Computed properties of Cs2Na2HfSe4 (C222)

This crystal was built from Cs2Ag2HfSe4 (C222; itself a constructed crystal) by replacing Ag by Na.

r2SCAN: meta-GGA DFT (VASP), gave the structure
HSE06: hybrid DFT (VASP), at the r2SCAN geometry
PBEsol: plane-wave DFT (VASP), relaxed for itself
PET-OMat-S: machine-learned potential, relaxed for itself

Computing times, on virtual CPUs of a shared Intel Xeon server
Method | k-points | One run
r2SCAN (VASP) | 5×5×4 | not given
r2SCAN (GPAW) | 5×5×4 | 7.3 min on 6 CPUs
PBEsol (VASP) | 5×5×4 | not given
r2SCAN+rVV10 (VASP) | 5×5×4 | not given
HSE06 (VASP) | 3×3×3 | not given
DD-PBE0 (VASP) | 3×3×3 | not given
PET-OMat-S | n/a | under 1 s on 1 CPU
One run is the wall time to compute the 9-atom cell from scratch, at fixed geometry with those k-points, plus any analysis of its bands, orbitals and charges, which differs between methods. One run of DD-PBE0 (VASP) leaves out the run for its permittivity.

A machine-learned potential finds that this structure, once disturbed, distorts and gains at least 8 meV per atom.

The crystal is orthorhombic (C222). Its primitive cell in fractional coordinates:
a, b, c = 7.985, 7.985, 6.798 Å; α, β, γ = 90°, 90°, 129.06°
Se 0.8124 0.6067 0.79
Se 0.1876 0.3933 0.79
Se 0.6067 0.8124 0.21
Se 0.3933 0.1876 0.21
Na 0 0 0
Na 0.5 0.5 0.5
Cs 0 0.5 0.2614
Cs 0.5 0 0.7386
Hf 0.5 0.5 0

Cs has 4 Se at 3.82 to 3.85 Å.

Band gap (eV): r2SCAN gives 3.10, HSE06 gives 3.42, PBEsol gives 2.45
Formation energy (eV/atom): r2SCAN gives −1.490, PBEsol gives −1.229, PET-OMat-S gives −1.284
Volume per atom (Å³): r2SCAN gives 37.40, PBEsol gives 36.26, PET-OMat-S gives 39.01
Harmonic-mean electron mass (m_e): r2SCAN gives 0.500, PBEsol gives 0.427
Harmonic-mean hole mass (m_e): r2SCAN gives 1.42, PBEsol gives 1.28

In r2SCAN the gap is indirect; the valence edge is mainly Se p.

At 0 K, PET-OMat-S finds a vibration that is very soft or unstable.